Relaxed crystal structures

GaAlN2 (Pmc21), relaxed in HSE06:
{"group": "Pmc2_1", "cell": {"a": 3.146, "b": 5.438, "c": 5.084}, "sites": [["Ga", "2a", 0, 0.1684, 0], ["Al", "2b", 0.5, 0.3344, 0.4995], ["N", "2a", 0, 0.1733, 0.3853], ["N", "2b", 0.5, 0.3402, 0.8717]]}

RbGaO2 (I-42d), relaxed in HSE06:
{"group": "I-42d", "cell": {"a": 5.77, "c": 7.888}, "sites": [["Ga", "4a", 0, 0, 0], ["Rb", "4b", 0, 0, 0.5], ["O", "8d", 0.1043, 0.25, 0.125]]}

RbKGa2O4 (I-4), relaxed in HSE06:
{"group": "I-4", "cell": {"a": 5.699, "c": 7.822}, "sites": [["Ga", "2a", 0, 0, 0], ["Ga", "2c", 0, 0.5, 0.25], ["K", "2b", 0, 0, 0.5], ["Rb", "2d", 0, 0.5, 0.75], ["O", "8g", 0.1151, 0.2528, 0.1223]]}

CsRbInGaO4 (I-4), relaxed in HSE06:
{"group": "I-4", "cell": {"a": 6.024, "c": 8.309}, "sites": [["Ga", "2a", 0, 0, 0], ["In", "2c", 0, 0.5, 0.25], ["Rb", "2b", 0, 0, 0.5], ["Cs", "2d", 0, 0.5, 0.75], ["O", "8g", 0.1126, 0.2371, 0.117]]}

KNaGa2O4 (I-4), relaxed in HSE06:
{"group": "I-4", "cell": {"a": 5.412, "c": 7.761}, "sites": [["Ga", "2a", 0, 0, 0], ["Ga", "2c", 0, 0.5, 0.25], ["Na", "2b", 0, 0, 0.5], ["K", "2d", 0, 0.5, 0.75], ["O", "8g", 0.148, 0.261, 0.1155]]}

KNaGa2O4 (Pc), relaxed in HSE06:
{"group": "Pn", "cell": {"a": 5.488, "b": 5.59, "c": 7.558, "beta": 90.11}, "sites": [["Ga", "2a", 0, 0.8073, 0.125], ["Ga", "2a", 0.0019, 0.2966, 0.3738], ["Na", "2a", 0.4921, 0.1783, 0.1232], ["K", "2a", 0.4884, 0.7039, 0.3778], ["O", "2a", 0.9046, 0.1143, 0.1842], ["O", "2a", 0.9566, 0.6198, 0.326], ["O", "2a", 0.3275, 0.8003, 0.0686], ["O", "2a", 0.332, 0.2558, 0.4174]]}

KNa3Ga4O8 (P-4), relaxed in HSE06:
{"group": "P-4", "cell": {"a": 5.291, "c": 7.787}, "sites": [["Ga", "1a", 0, 0, 0], ["Ga", "1d", 0.5, 0.5, 0.5], ["Ga", "2g", 0, 0.5, 0.2431], ["K", "1b", 0, 0, 0.5], ["Na", "1c", 0.5, 0.5, 0], ["Na", "2g", 0, 0.5, 0.7673], ["O", "4h", 0.1663, 0.2495, 0.1211], ["O", "4h", 0.6536, 0.7383, 0.6386]]}

KNaGa2O4 (C2221), relaxed in HSE06:
{"group": "C222_1", "cell": {"a": 7.649, "b": 8.118, "c": 7.584}, "sites": [["Ga", "4a", 0.3038, 0, 0], ["Ga", "4b", 0, 0.2022, 0.25], ["Na", "4a", 0.6999, 0, 0], ["K", "4b", 0, 0.7855, 0.25], ["O", "8c", 0.1875, 0.0621, 0.2037], ["O", "8c", 0.4544, 0.1702, 0.943]]}

KNaGa2O4 (P2221), relaxed in HSE06:
{"group": "P222_1", "cell": {"a": 5.411, "b": 7.743, "c": 5.43}, "sites": [["Ga", "2c", 0, 0.1184, 0.25], ["Ga", "2d", 0.5, 0.3685, 0.25], ["K", "2c", 0, 0.6359, 0.25], ["Na", "2d", 0.5, 0.9001, 0.25], ["O", "2a", 0.159, 0, 0], ["O", "2b", 0.365, 0.5, 0], ["O", "4e", 0.2604, 0.2328, 0.3976]]}

KNaGa2O4 (C2), relaxed in HSE06:
{"group": "C2", "cell": {"a": 9.502, "b": 5.389, "c": 9.422, "beta": 110.82}, "sites": [["K", "4c", 0.0574, 0, 0.1991], ["Na", "4c", 0.0712, 0.5034, 0.6733], ["Ga", "4c", 0.1859, 0.0237, 0.5656], ["Ga", "4c", 0.1905, 0.4853, 0.0583], ["O", "2a", 0, 0.3601, 0], ["O", "2b", 0, 0.8613, 0.5], ["O", "4c", 0.1674, 0.3075, 0.4465], ["O", "4c", 0.189, 0.7058, 0.9087], ["O", "4c", 0.2326, 0.1511, 0.7577]]}
